Relaxed point defects in AlMg2Ge2P5 (C2221)

Each is one defect in a periodic cell, named by the atoms that it adds and removes. Nearby atoms may have rearranged, and its site needn't be the most stable one. Unless it was free, the lattice is the bulk crystal's, which may come from another functional.

One Ge vacancy (Al8Ge15Mg16P40, charge -3, atomic moments summing to 0.5 μB), relaxed in r2SCAN:
79
Lattice="0 0 11.4459 0 11.3062 5.723 -13.419 2.8265 0" pbc="T T T"
P -7.989 4.096 1.357
P -13.307 4.658 1.417
P -5.403 1.297 1.483
Al -6.667 2.826 2.845
Mg -12.182 2.922 2.771
Ge -4.029 5.641 2.838
Mg -9.405 5.659 2.793
Ge -1.337 2.696 2.888
P -2.685 7.05 4.142
P -2.775 1.371 4.219
P -5.448 4.372 4.217
P -0.026 4.056 4.308
P -8.009 7.166 4.34
P -10.725 4.204 4.422
P -10.76 9.838 4.408
Ge -9.383 2.829 5.734
Mg -4.14 2.824 5.718
Ge -12.055 5.652 5.719
Al -6.766 5.658 5.725
Mg -1.306 5.661 5.727
Ge -9.394 8.466 5.716
Mg -4.013 8.499 5.732
Ge -12.044 11.318 5.716
Al -6.743 11.295 5.726
Mg -1.177 11.498 5.787
P -10.729 7.087 7.033
P -10.72 12.762 6.993
P -0.019 1.597 7.137
P -7.996 4.136 7.109
P -8.011 9.779 7.093
P -5.444 1.282 7.228
P -2.774 4.275 7.211
P -5.419 6.97 7.201
P -13.387 10.058 7.166
P -2.635 9.955 7.275
Al -6.671 2.817 8.6
Ge -1.34 2.957 8.554
Ge -4.034 5.658 8.566
Al -6.682 8.467 8.584
Ge -1.343 8.479 8.582
Mg -9.41 11.304 8.582
Ge -4.035 11.29 8.589
Mg -12.053 2.967 8.68
Mg -9.434 5.597 8.665
Mg -12.196 8.374 8.676
P -2.656 1.41 9.818
P -2.658 7.021 9.883
P -5.404 4.353 9.96
P -13.331 6.656 10.037
P -5.429 9.986 9.951
P -13.387 12.553 10.002
P -7.996 7.176 10.067
P -8.002 12.829 10.067
P -10.722 9.841 10.168
P -10.798 4.365 10.326
Mg -3.988 2.826 11.443
Ge -9.409 2.879 11.35
Mg -1.203 5.483 11.362
Al -6.771 5.641 11.442
Mg -4.039 8.456 11.441
Al -6.759 11.297 11.442
Mg -1.306 11.302 11.44
Ge -9.406 8.408 11.512
Ge -12.042 11.289 11.452
P -10.772 6.954 12.626
P -7.992 9.79 12.818
P -10.758 12.77 12.763
P -5.429 6.951 12.93
P -0.01 7.206 12.857
P -2.687 9.905 13.019
P -2.65 4.239 13.062
Mg -12.081 8.358 14.222
Al -6.677 8.477 14.304
Ge -1.336 8.48 14.307
Mg -9.376 11.303 14.308
Ge -4.033 11.307 14.321
P 0 9.759 15.748
P -5.416 9.984 15.683
P -7.977 12.797 15.798

One interstitial P atom (Al8Ge16Mg16P41, charge +1), relaxed in r2SCAN:
81
Lattice="0 0 11.4459 0 11.3062 5.723 -13.419 2.8265 0" pbc="T T T"
P -7.969 4.006 1.258
P 0.001 1.588 1.433
P -5.914 3.112 1.473
Mg -12.105 2.833 2.858
Ge -1.352 2.839 2.853
Mg -9.288 5.622 2.903
Ge -4.032 5.678 2.882
Al -6.684 3.141 3.589
P -2.741 1.436 4.115
P -2.659 7.074 4.12
P -13.401 6.907 4.265
P -10.711 4.216 4.427
P -8.004 7.207 4.378
P -10.754 9.873 4.435
P -5.279 4.626 4.595
Al -6.821 11.184 5.542
Ge -12.037 5.675 5.69
Mg -1.289 5.673 5.688
Ge -9.406 8.501 5.728
Mg -4.017 8.507 5.697
Ge -12.088 11.296 5.712
Mg -1.318 11.312 5.734
Mg -3.971 2.829 5.814
Ge -9.426 2.865 5.805
Al -6.787 5.843 5.892
P -5.229 12.37 6.794
P -10.742 7.103 7.01
P -10.764 12.735 6.988
P -0.001 1.613 7.086
P -7.999 4.171 7.125
P -8.011 9.809 7.076
P -5.407 1.316 7.216
P -0.016 7.244 7.16
P -2.637 4.318 7.302
P -5.4 7.115 7.277
P -2.689 9.93 7.308
Ge -1.311 2.853 8.547
Ge -4.031 5.718 8.548
Al -6.648 2.85 8.56
Mg -12.181 2.851 8.578
Mg -9.389 5.681 8.599
Mg -12.112 8.498 8.596
Ge -1.372 8.487 8.593
Al -6.674 8.566 8.621
Mg -9.366 11.339 8.554
Ge -4.068 11.307 8.58
P -2.601 1.366 9.786
P -5.383 4.376 9.874
P -2.691 7.062 9.889
P -13.402 6.895 10.037
P -7.991 7.206 10.05
P -5.458 10.072 9.989
P -13.415 12.555 10.002
P -10.752 4.215 10.132
P -10.706 9.889 10.151
P -8.064 12.827 10.178
Mg -3.88 2.896 11.258
Ge -9.438 2.74 11.351
Al -6.736 5.649 11.367
Ge -9.362 8.48 11.434
Mg -4.099 8.471 11.44
Ge -12.051 11.319 11.431
Mg -1.343 11.322 11.396
Ge -12.04 5.643 11.459
Mg -1.315 5.666 11.459
Al -6.764 11.314 11.519
P -10.648 7.033 12.736
P -8.01 9.762 12.834
P -10.781 12.759 12.764
P -5.455 6.896 12.928
P -13.385 10.066 12.866
P -2.696 4.262 13.042
P -2.684 9.899 12.963
Al -6.666 8.441 14.278
Mg -12.063 8.455 14.271
Ge -1.346 8.49 14.274
Mg -9.417 11.289 14.279
Ge -4.015 11.294 14.264
P -5.393 9.943 15.589
P -0.025 9.723 15.74
P -8.006 12.815 15.714

One interstitial P atom (Al8Ge16Mg16P41, charge +3), loosely relaxed in r2SCAN:
81
Lattice="0 0 11.4459 0 11.3062 5.723 -13.419 2.8265 0" pbc="T T T"
P -12.655 3.515 0.628
P -7.972 4.195 1.346
P -5.432 1.355 1.501
P -0.755 0.702 2.249
Al -6.696 2.87 2.856
Mg -9.302 5.708 2.856
Ge -4.081 5.652 2.869
Ge -1.654 2.798 3.113
Mg -11.983 2.704 3.311
P -2.672 7.005 4.132
P -5.485 4.412 4.221
P -13.385 6.758 4.22
P -8.018 7.261 4.37
P -10.757 9.907 4.395
P -2.946 1.484 4.475
P -10.623 4.315 4.499
Ge -12.173 11.282 5.613
Mg -1.251 5.61 5.65
Al -6.724 5.764 5.701
Ge -9.418 8.548 5.717
Mg -3.961 8.516 5.653
Ge -9.314 2.859 5.758
Ge -12.039 5.646 5.776
Al -6.743 11.324 5.759
Mg -4.296 3.001 5.921
P -11.109 13.19 6.74
P -10.772 7.165 7.016
P -0.004 1.56 7.143
P -7.87 4.152 7.06
P -8.09 9.884 7.103
P -5.522 1.276 7.249
P -5.358 7.085 7.197
P -0.002 7.241 7.153
P -2.665 4.337 7.284
P -2.311 10.372 7.581
Mg -9.169 5.815 8.396
Ge -1.389 2.812 8.522
Mg -12.096 2.81 8.564
Al -6.648 2.856 8.631
Ge -4.023 5.723 8.576
Al -6.687 8.572 8.556
Mg -9.466 11.352 8.639
Mg -12.171 8.437 8.666
Ge -1.247 8.464 8.688
Ge -4.137 11.483 8.733
P -2.797 1.475 9.8
P -10.471 4.266 9.835
P -5.392 4.414 9.944
P -2.665 7.075 9.892
P -5.442 10.03 9.948
P -8.043 12.862 10.033
P -0.031 3.91 10.081
P -7.931 7.228 10.052
P -10.735 9.836 10.172
P -13.362 12.417 10.212
Ge -11.756 5.593 11.188
Ge -9.272 2.981 11.318
Mg -1.311 5.572 11.444
Al -6.711 5.711 11.424
Ge -9.325 8.472 11.421
Mg -4.081 8.506 11.436
Al -6.81 11.32 11.424
Mg -4.088 2.876 11.455
Mg -1.341 11.293 11.453
Ge -11.979 11.193 11.573
P -10.691 7.039 12.674
P -7.993 9.783 12.818
P -10.686 12.757 12.752
P -5.411 6.986 12.945
P -13.408 9.927 12.87
P -2.718 9.908 13
P -2.706 4.229 13.066
Ge -1.42 8.357 14.176
Mg -12.087 8.391 14.286
Al -6.647 8.51 14.329
Mg -9.326 11.332 14.304
Ge -4.09 11.298 14.275
P -0.058 9.594 15.544
P -5.396 10.029 15.725
P -7.967 12.83 15.826
Mg -1.439 11.184 16.736

One interstitial P atom (Al8Ge16Mg16P41, charge -1), relaxed in r2SCAN:
81
Lattice="0 0 11.4459 0 11.3062 5.723 -13.419 2.8265 0" pbc="T T T"
P -8.016 4.151 1.327
P -0.203 1.388 1.438
P -5.431 1.306 1.457
Ge -1.402 2.803 2.838
Al -6.666 2.869 2.809
Ge -4.028 5.674 2.847
Mg -12.133 2.835 2.882
Mg -9.303 5.642 2.914
P -2.737 1.376 4.123
P -2.656 7.051 4.142
P -5.463 4.4 4.185
P -0.01 4.028 4.273
P -10.738 4.234 4.436
P -7.974 7.206 4.396
P -10.782 9.908 4.482
Mg -4.106 2.861 5.623
Ge -9.367 2.856 5.73
Ge -12.08 5.646 5.734
Mg -1.25 5.666 5.729
Mg -4.08 8.427 5.704
Ge -9.411 8.491 5.74
Mg -1.499 11.213 5.68
Al -6.785 11.313 5.716
Al -6.752 5.671 5.751
Ge -12.055 11.319 5.816
P -10.784 7.111 7.042
P -10.722 12.792 7.049
P -0.051 1.496 7.057
P -8.025 4.176 7.123
P -8.01 9.794 7.102
P -5.393 1.406 7.211
P -2.787 4.298 7.161
P -5.422 6.956 7.238
P -2.747 9.809 7.311
P -13.352 10.003 7.25
Ge -1.565 2.718 8.346
Ge -4.058 11.285 8.541
Mg -12.147 2.8 8.566
Al -6.689 2.857 8.592
Ge -4.037 5.647 8.592
Mg -9.402 5.72 8.633
Ge -1.365 8.415 8.604
Al -6.658 8.502 8.583
Mg -9.325 11.366 8.591
Mg -12.08 8.369 8.847
P -2.775 1.364 9.797
P -0.257 3.837 9.786
P -2.625 6.947 9.926
P -5.434 4.365 9.964
P -0.004 9.694 9.996
P -5.404 10.03 9.954
P -10.758 4.181 10.111
P -7.978 7.243 10.094
P -7.961 12.902 10.063
P -10.628 9.94 10.184
Ge -12.433 5.337 11.25
Ge -9.397 2.829 11.421
Mg -4.044 2.834 11.417
Al -6.751 5.692 11.439
Mg -4.029 8.45 11.414
Mg -1.374 11.246 11.374
Ge -12.035 11.324 11.448
Al -6.647 11.438 11.417
Mg -1.118 5.521 11.487
Ge -9.131 8.717 11.514
P -12.026 7.414 11.934
P -10.72 12.755 12.731
P -5.418 6.981 12.935
P -0.046 7.329 12.891
P -7.769 9.979 12.852
P -2.694 4.266 13.002
P -2.748 9.933 13.013
P -10.269 7.568 13.113
Al -6.639 8.501 14.335
Ge -1.384 8.559 14.321
Mg -9.393 11.273 14.303
Ge -4.126 11.3 14.282
Mg -12.204 8.554 14.358
P -5.43 10.008 15.711
P -0.008 9.734 15.8
P -8.023 12.829 15.779

One interstitial P atom (Al8Ge16Mg16P41, charge -3), loosely relaxed in r2SCAN:
81
Lattice="0 0 11.4459 0 11.3062 5.723 -13.419 2.8265 0" pbc="T T T"
P -7.94 4.163 1.338
P -13.226 4.225 1.414
P -5.38 1.371 1.524
P -2.445 4.002 1.9
Ge -4.235 5.86 2.671
Mg -9.277 5.709 2.836
Ge -1.141 2.55 2.941
Mg -11.958 2.724 2.896
Al -6.649 2.879 2.86
P -2.737 7.029 4.093
P -2.613 1.227 4.217
P -5.423 4.431 4.176
P -13.294 6.747 4.34
P -10.674 4.247 4.418
P -8.117 7.283 4.451
P -10.79 9.816 4.46
Mg -3.999 2.846 5.588
Mg -1.313 5.582 5.578
Ge -9.379 2.809 5.672
Al -6.776 5.677 5.676
Mg -4.079 8.486 5.657
Ge -12.063 11.309 5.706
Mg -1.322 11.347 5.685
Ge -11.95 5.634 5.829
Al -6.752 11.421 5.779
Ge -9.455 8.499 5.864
P -8.015 4.101 7.033
P -10.639 12.693 6.965
P -5.38 1.259 7.081
P -0.029 7.217 7.062
P -7.967 9.81 7.118
P -0.002 1.554 7.164
P -2.671 4.256 7.233
P -5.427 6.953 7.16
P -10.72 7.076 7.208
P -2.718 9.947 7.22
Al -6.682 2.728 8.409
Ge -4.083 5.596 8.54
Ge -1.415 8.449 8.475
Mg -12.11 2.845 8.601
Ge -1.376 2.826 8.559
Mg -9.216 5.634 8.646
Mg -12.239 8.48 8.633
Al -6.638 8.465 8.568
Mg -9.342 11.283 8.598
Ge -4.036 11.28 8.601
P -5.554 4.229 9.743
P -2.725 1.43 9.85
P -2.689 7.039 9.822
P -13.415 12.48 9.942
P -5.399 9.933 9.967
P -7.98 12.829 10.038
P -0.079 4.042 10.082
P -10.684 4.22 10.13
P -7.892 7.176 10.118
P -10.743 9.843 10.128
Ge -9.313 2.85 11.422
Ge -12.027 5.623 11.44
Ge -9.347 8.484 11.43
Ge -12.1 11.243 11.42
Al -6.759 11.267 11.398
Mg -3.973 2.985 11.519
Al -6.52 5.727 11.533
Mg -1.277 11.156 11.498
Mg -1.538 5.518 11.565
Mg -4.233 8.212 11.56
P -4.167 5.51 11.824
P -10.709 7.089 12.715
P -10.833 12.781 12.661
P -8.17 9.962 12.812
P -0.051 7.178 12.861
P -2.759 9.815 13
P -5.924 7.323 13.273
Mg -12.157 8.405 14.297
Ge -1.39 8.451 14.305
Ge -4.045 11.313 14.269
Mg -9.556 11.376 14.328
Al -6.965 8.831 14.536
P -0.008 9.721 15.712
P -8.018 12.816 15.737
P -5.443 10.151 15.756

One interstitial P atom (Al8Ge16Mg16P41, charge +2, atomic moments summing to 0.5 μB), loosely relaxed in r2SCAN:
81
Lattice="0 0 11.4459 0 11.3062 5.723 -13.419 2.8265 0" pbc="T T T"
P -7.922 3.973 1.221
P -13.413 4.419 1.434
P -5.904 3.078 1.469
Mg -12.11 2.83 2.856
Ge -1.331 2.854 2.854
Mg -9.285 5.638 2.904
Ge -4.025 5.691 2.878
Al -6.727 3.165 3.606
P -2.717 1.458 4.122
P -2.658 7.077 4.124
P -13.394 6.914 4.275
P -10.711 4.212 4.422
P -7.999 7.211 4.382
P -10.755 9.874 4.437
P -5.278 4.623 4.576
Al -6.858 11.161 5.508
Ge -12.029 5.68 5.694
Mg -1.292 5.672 5.695
Ge -9.415 8.496 5.725
Mg -4.023 8.493 5.706
Ge -12.094 11.292 5.71
Mg -1.298 11.304 5.743
Mg -3.974 2.832 5.817
Ge -9.427 2.862 5.803
Al -6.789 5.835 5.889
P -5.307 12.353 6.835
P -10.742 7.103 7.019
P -10.768 12.73 6.988
P -0.001 1.615 7.102
P -7.997 4.166 7.122
P -8.015 9.8 7.07
P -5.41 1.316 7.215
P -0.021 7.243 7.161
P -2.643 4.314 7.315
P -5.4 7.088 7.288
P -2.68 9.924 7.299
Mg -9.379 11.325 8.547
Al -6.657 2.839 8.558
Mg -12.168 2.851 8.581
Ge -1.315 2.862 8.561
Mg -9.385 5.68 8.595
Ge -4.021 5.712 8.568
Mg -12.119 8.497 8.597
Ge -1.365 8.486 8.598
Al -6.666 8.568 8.608
Ge -4.004 11.314 8.592
P -2.618 1.337 9.791
P -5.405 4.378 9.894
P -2.689 7.067 9.897
P -13.406 6.897 10.046
P -7.999 7.226 10.039
P -0.001 9.733 10.005
P -5.453 10.101 9.958
P -10.739 4.217 10.138
P -10.714 9.888 10.154
P -8.075 12.819 10.166
Ge -9.446 2.715 11.338
Mg -3.845 2.919 11.266
Al -6.734 5.705 11.356
Ge -9.369 8.486 11.434
Mg -4.095 8.49 11.432
Ge -12.058 11.318 11.428
Mg -1.333 11.327 11.407
Ge -12.035 5.642 11.458
Mg -1.305 5.68 11.464
Al -6.764 11.32 11.512
P -10.643 7.03 12.735
P -8.006 9.765 12.823
P -10.786 12.76 12.755
P -5.448 6.912 12.927
P -13.379 10.069 12.876
P -2.688 4.272 13.048
P -2.681 9.903 12.966
Al -6.676 8.443 14.276
Mg -12.056 8.454 14.275
Ge -1.344 8.491 14.276
Mg -9.434 11.276 14.26
Ge -4.035 11.278 14.256
P -5.394 9.933 15.593
P -0.02 9.725 15.736
P -8.02 12.801 15.693

One interstitial P atom (Al8Ge16Mg16P41, charge -2, atomic moments summing to 0.5 μB), loosely relaxed in r2SCAN:
81
Lattice="0 0 11.4459 0 11.3062 5.723 -13.419 2.8265 0" pbc="T T T"
P -7.962 4.142 1.345
P -13.237 4.225 1.396
P -5.393 1.354 1.528
P -2.484 4.061 1.885
Mg -9.296 5.698 2.836
Ge -4.216 5.807 2.769
Ge -1.159 2.555 2.897
Mg -11.966 2.726 2.889
Al -6.661 2.861 2.863
P -2.73 7.04 4.118
P -2.618 1.251 4.201
P -5.443 4.399 4.208
P -13.323 6.758 4.307
P -10.677 4.24 4.421
P -8.083 7.267 4.417
P -10.777 9.822 4.444
Mg -3.993 2.838 5.615
Mg -1.302 5.588 5.597
Ge -9.381 2.807 5.687
Al -6.783 5.673 5.692
Mg -4.08 8.49 5.679
Ge -12.057 11.301 5.703
Mg -1.324 11.326 5.679
Ge -11.978 5.628 5.795
Ge -9.437 8.496 5.821
Al -6.758 11.404 5.775
P -8.017 4.104 7.049
P -10.646 12.69 6.963
P -5.378 1.259 7.093
P -10.731 7.082 7.146
P -0.02 7.217 7.071
P -7.974 9.798 7.111
P -0.007 1.563 7.164
P -2.667 4.264 7.244
P -5.429 6.95 7.169
P -2.714 9.941 7.232
Al -6.666 2.736 8.426
Ge -4.07 5.611 8.541
Ge -1.401 8.454 8.483
Mg -12.117 2.84 8.597
Ge -1.374 2.834 8.568
Mg -9.26 5.648 8.622
Mg -12.216 8.474 8.623
Al -6.645 8.461 8.568
Mg -9.347 11.278 8.595
Ge -4.036 11.28 8.602
P -5.509 4.238 9.774
P -2.693 7.05 9.827
P -2.721 1.435 9.861
P -13.413 12.485 9.95
P -5.413 9.948 9.958
P -7.99 12.828 10.047
P -0.076 4.054 10.084
P -10.689 4.217 10.125
P -7.91 7.17 10.109
P -10.739 9.838 10.133
Ge -9.326 2.838 11.416
Ge -12.028 5.623 11.431
Ge -9.349 8.478 11.434
Ge -12.091 11.249 11.42
Al -6.761 11.274 11.401
Mg -4.008 2.948 11.528
Al -6.582 5.675 11.51
Mg -4.199 8.299 11.533
Mg -1.278 11.177 11.488
Mg -1.515 5.565 11.558
P -4.215 5.57 11.909
P -10.712 7.082 12.712
P -10.822 12.775 12.676
P -8.145 9.94 12.81
P -0.043 7.189 12.863
P -2.747 9.84 13.012
P -5.871 7.26 13.224
Mg -12.146 8.413 14.29
Ge -1.387 8.454 14.303
Ge -4.042 11.321 14.282
Mg -9.527 11.372 14.323
Al -6.904 8.81 14.497
P -0.008 9.711 15.714
P -8.005 12.819 15.742
P -5.431 10.141 15.754

One interstitial Mg atom (Al8Ge16Mg17P40, charge +1, atomic moments summing to 0.4 μB), loosely relaxed in r2SCAN:
81
Lattice="0 0 11.4459 0 11.3062 5.723 -13.419 2.8265 0" pbc="T T T"
P -7.952 4.143 1.36
P -5.428 1.306 1.49
P -0.132 1.505 1.472
Mg -12.126 2.815 2.862
Al -6.621 2.817 2.9
Ge -1.424 2.808 2.889
Ge -4.013 5.66 2.881
Mg -9.392 5.671 2.99
P -2.732 1.387 4.179
P -5.422 4.37 4.231
P -2.658 7.043 4.161
P -0.006 4.046 4.275
P -7.976 7.197 4.36
P -10.722 9.88 4.436
P -10.75 4.187 4.452
Ge -9.365 2.812 5.723
Mg -4.071 2.844 5.731
Mg -1.285 5.647 5.722
Ge -12.067 5.651 5.717
Al -6.742 5.653 5.722
Ge -9.367 8.493 5.716
Mg -4.043 8.462 5.725
Ge -12.057 11.297 5.731
Al -6.731 11.29 5.731
Mg -1.376 11.252 5.701
P -10.756 7.116 6.983
P -10.736 12.728 7.023
P -7.969 4.111 7.079
P -7.988 9.779 7.096
P -5.406 1.311 7.211
P -0.011 1.599 7.151
P -5.417 6.941 7.206
P -0.006 7.241 7.163
P -2.688 4.271 7.271
P -2.718 9.895 7.307
Mg -9.377 5.653 8.444
Mg -12.144 2.786 8.514
Al -6.62 8.497 8.54
Al -6.642 2.822 8.577
Ge -1.399 2.824 8.567
Ge -4.017 5.656 8.568
Mg -12.116 8.481 8.593
Ge -1.371 8.482 8.586
Mg -9.343 11.309 8.581
Ge -4.056 11.301 8.589
P -2.696 1.385 9.858
P -5.368 4.326 9.933
P -2.689 7.048 9.868
P -0.053 4.075 9.993
P -0.009 9.722 10.019
P -5.435 9.998 9.956
P -10.781 4.182 10.129
P -7.962 7.189 10.087
P -10.729 9.89 10.132
P -7.988 12.835 10.066
Ge -9.362 2.72 11.421
Mg -9.349 5.654 11.431
Mg -4.02 8.512 11.437
Ge -12.059 11.306 11.439
Al -6.72 11.332 11.443
Mg -1.319 11.316 11.443
Mg -4.026 2.806 11.459
Ge -12.26 5.604 11.478
Al -6.53 5.662 11.451
Mg -1.334 5.665 11.456
Ge -9.347 8.613 11.484
P -10.797 7.107 12.713
P -10.718 12.723 12.723
P -7.913 9.839 12.85
P -13.415 10.061 12.873
P -2.694 4.263 13.028
P -5.358 6.993 12.962
P -2.673 9.924 13.026
Al -6.631 8.497 14.325
Ge -1.355 8.48 14.309
Mg -9.362 11.303 14.305
Ge -4.046 11.3 14.303
Mg -12.137 8.506 14.354
P -5.4 10.001 15.697
P -13.404 12.548 15.74
P -7.958 12.798 15.773

One interstitial Al atom (Al9Ge16Mg16P40, charge +3), relaxed in r2SCAN:
81
Lattice="0 0 11.4459 0 11.3062 5.723 -13.419 2.8265 0" pbc="T T T"
P -7.926 4.162 1.404
P -13.369 4.388 1.365
P -5.414 1.284 1.487
Al -6.611 2.82 2.877
Ge -1.475 2.792 2.917
Mg -9.329 5.67 2.881
Ge -4.041 5.65 2.858
Mg -12.078 2.843 3.012
P -2.728 1.329 4.164
P -0.002 3.988 4.24
P -5.392 4.354 4.248
P -2.681 7.057 4.152
P -7.962 7.179 4.359
P -10.692 9.818 4.387
P -10.675 4.242 4.46
Ge -9.324 2.829 5.718
Mg -4.042 2.832 5.741
Ge -12.044 5.642 5.72
Al -6.734 5.648 5.728
Mg -1.299 5.617 5.676
Ge -9.348 8.457 5.719
Mg -4.089 8.456 5.725
Ge -12.034 11.137 5.702
Al -6.739 11.279 5.739
Mg -1.604 11.305 5.715
P -10.733 12.765 6.945
P -10.757 7.106 6.987
P -7.986 4.129 7.101
P -8.033 9.796 7.104
P -5.442 1.307 7.185
P -0.006 1.608 7.155
P -5.435 6.954 7.222
P -0.017 7.207 7.156
P -2.679 4.286 7.287
P -2.734 9.871 7.335
Mg -12.074 2.808 8.431
Mg -9.369 5.674 8.5
Al -6.629 2.846 8.568
Ge -1.38 2.848 8.573
Ge -4.042 5.664 8.581
Mg -12.099 8.479 8.584
Al -6.701 8.461 8.588
Ge -1.371 8.464 8.592
Ge -4.101 11.264 8.596
Mg -9.36 11.28 8.663
P -2.741 1.433 9.823
P -5.412 4.365 9.949
P -2.675 7.035 9.875
P -0.021 4.099 10.011
P -0.003 9.698 10.017
P -5.464 9.98 9.965
P -8.045 7.145 10.07
P -7.985 12.841 10.053
P -10.73 4.188 10.226
P -10.754 9.854 10.175
Al -12.201 2.825 11.445
Mg -4.087 2.839 11.445
Al -6.722 5.678 11.426
Ge -9.355 8.497 11.445
Mg -4.056 8.477 11.425
Ge -12.04 11.312 11.449
Al -6.769 11.303 11.438
Mg -1.295 11.305 11.448
Ge -9.17 2.827 11.451
Mg -1.305 5.689 11.488
Ge -12.039 5.816 11.465
P -10.67 12.718 12.703
P -10.694 7.136 12.779
P -7.972 9.766 12.815
P -5.398 6.957 12.928
P -13.415 10.133 12.925
P -2.683 4.245 13.011
P -2.725 9.965 13.001
Ge -1.469 8.504 14.245
Mg -12.155 8.475 14.308
Al -6.64 8.472 14.307
Mg -9.331 11.287 14.289
Ge -4.098 11.327 14.291
P -5.418 10.006 15.679
P -13.361 12.565 15.794
P -7.938 12.804 15.766

One interstitial Ge atom (Al8Ge17Mg16P40, charge +4), relaxed in r2SCAN:
81
Lattice="0 0 11.4459 0 11.3062 5.723 -13.419 2.8265 0" pbc="T T T"
P -7.907 4.164 1.416
P -13.322 4.422 1.418
P -5.41 1.279 1.484
Al -6.597 2.813 2.881
Ge -4.068 5.646 2.855
Mg -9.313 5.674 2.888
Mg -12.045 2.837 3.036
Ge -1.552 2.811 2.963
P -2.7 7.047 4.145
P -2.754 1.309 4.178
P -0.007 3.961 4.225
P -5.394 4.35 4.256
P -7.947 7.178 4.364
P -10.678 9.788 4.357
P -10.655 4.247 4.466
Ge -9.309 2.829 5.719
Ge -12.043 5.63 5.719
Al -6.728 5.65 5.735
Mg -1.305 5.612 5.661
Ge -9.348 8.444 5.708
Mg -4.086 8.461 5.726
Ge -12.03 11.078 5.668
Al -6.736 11.276 5.739
Mg -1.599 11.307 5.712
Mg -4.043 2.84 5.755
P -10.738 12.759 6.876
P -10.776 7.115 6.974
P -7.982 4.128 7.108
P -0.019 7.195 7.145
P -8.06 9.806 7.095
P -5.443 1.315 7.185
P -0.004 1.61 7.163
P -5.435 6.965 7.227
P -2.672 4.293 7.292
P -2.714 9.874 7.336
Mg -12.042 2.819 8.408
Mg -9.376 5.688 8.458
Al -6.617 2.854 8.57
Ge -1.376 2.857 8.577
Ge -4.038 5.674 8.585
Mg -12.102 8.48 8.585
Al -6.727 8.456 8.585
Ge -1.361 8.458 8.589
Ge -4.114 11.248 8.589
Mg -9.36 11.263 8.705
P -2.727 1.43 9.82
P -5.401 4.37 9.95
P -2.665 7.041 9.878
P -0.022 4.109 10.021
P -5.481 9.969 9.957
P -13.415 12.525 10.009
P -7.981 12.843 10.049
P -8.074 7.129 10.073
P -10.769 9.847 10.189
P -10.737 4.188 10.3
Ge -12.255 2.825 11.449
Mg -4.087 2.833 11.441
Al -6.722 5.675 11.421
Mg -4.071 8.473 11.412
Al -6.763 11.308 11.436
Mg -1.284 11.304 11.448
Ge -9.116 2.824 11.454
Mg -1.309 5.696 11.502
Ge -12.033 5.875 11.498
Ge -9.351 8.508 11.453
Ge -12.038 11.325 11.451
P -10.652 12.716 12.698
P -10.677 7.164 12.807
P -7.957 9.769 12.811
P -5.407 6.959 12.923
P 0 7.333 12.942
P -2.7 4.25 13.012
P -2.75 9.982 12.984
Ge -1.548 8.482 14.201
Mg -12.181 8.472 14.306
Al -6.636 8.475 14.309
Mg -9.319 11.285 14.283
Ge -4.111 11.336 14.293
P -5.414 10.006 15.681
P -13.31 12.531 15.739
P -7.92 12.799 15.756

One interstitial Ge atom (Al8Ge17Mg16P40, charge +2), relaxed in r2SCAN:
81
Lattice="0 0 11.4459 0 11.3062 5.723 -13.419 2.8265 0" pbc="T T T"
P -0.009 1.62 1.407
P -7.991 4.128 1.36
P -5.423 1.3 1.491
Mg -12.148 2.83 2.892
Al -6.679 2.812 2.855
Mg -9.362 5.608 2.876
Ge -4.087 5.662 2.871
Ge -1.513 2.698 2.971
P -2.775 1.292 4.25
P -0.006 4.063 4.223
P -5.435 4.331 4.222
P -2.722 7.017 4.168
P -8.028 7.176 4.332
P -10.743 4.199 4.437
P -10.601 9.99 4.543
Ge -9.389 2.793 5.711
Al -6.788 5.635 5.685
Ge -12.025 5.659 5.706
Mg -1.301 5.662 5.707
Mg -4.069 8.484 5.734
Al -6.735 11.286 5.726
Mg -1.312 11.313 5.673
Mg -4.105 2.836 5.765
Ge -9.322 8.487 5.764
Ge -12.042 11.343 5.769
P -10.744 7.112 6.999
P -10.74 12.791 7.044
P -0.004 1.641 7.149
P -7.997 4.09 7.068
P -0.008 7.251 7.146
P -7.964 9.779 7.125
P -5.439 1.27 7.214
P -5.479 6.947 7.166
P -2.687 4.282 7.28
P -2.693 9.964 7.263
Mg -12.152 2.777 8.514
Mg -9.342 5.649 8.519
Ge -4.108 5.65 8.514
Ge -1.389 8.512 8.531
Al -6.655 2.817 8.58
Ge -1.415 2.829 8.58
Mg -12.132 8.483 8.577
Al -6.671 8.454 8.599
Mg -9.368 11.308 8.57
Ge -4.092 11.272 8.578
P -2.838 7.156 9.745
P -2.707 1.375 9.848
P -5.416 4.352 9.937
P -10.647 4.091 10.045
P -0.023 9.668 10.027
P -5.461 9.999 9.956
P -0.013 4.061 10.056
P -8.011 7.141 10.062
P -10.717 9.833 10.124
P -8.013 12.821 10.061
Ge -11.928 5.504 11.293
Mg -1.56 5.813 11.267
Mg -4.082 2.793 11.408
Al -6.752 5.639 11.429
Ge -9.349 8.48 11.417
Ge -12.035 11.24 11.407
Al -6.78 11.304 11.434
Ge -9.325 2.782 11.455
Mg -4.101 8.521 11.462
Mg -1.275 11.266 11.497
P -10.714 7.035 12.686
P -10.751 12.694 12.712
P -8.001 9.765 12.816
P -5.434 6.948 12.919
Ge -13.413 7.226 12.855
P -13.415 9.964 12.887
P -2.725 4.228 13.033
P -2.668 9.876 13.03
Ge -1.388 8.427 14.35
Al -6.67 8.468 14.309
Mg -9.313 11.345 14.288
Ge -4.055 11.27 14.295
Mg -11.853 8.615 14.478
P -5.424 9.985 15.675
P -13.41 12.512 15.725
P -7.952 12.819 15.803
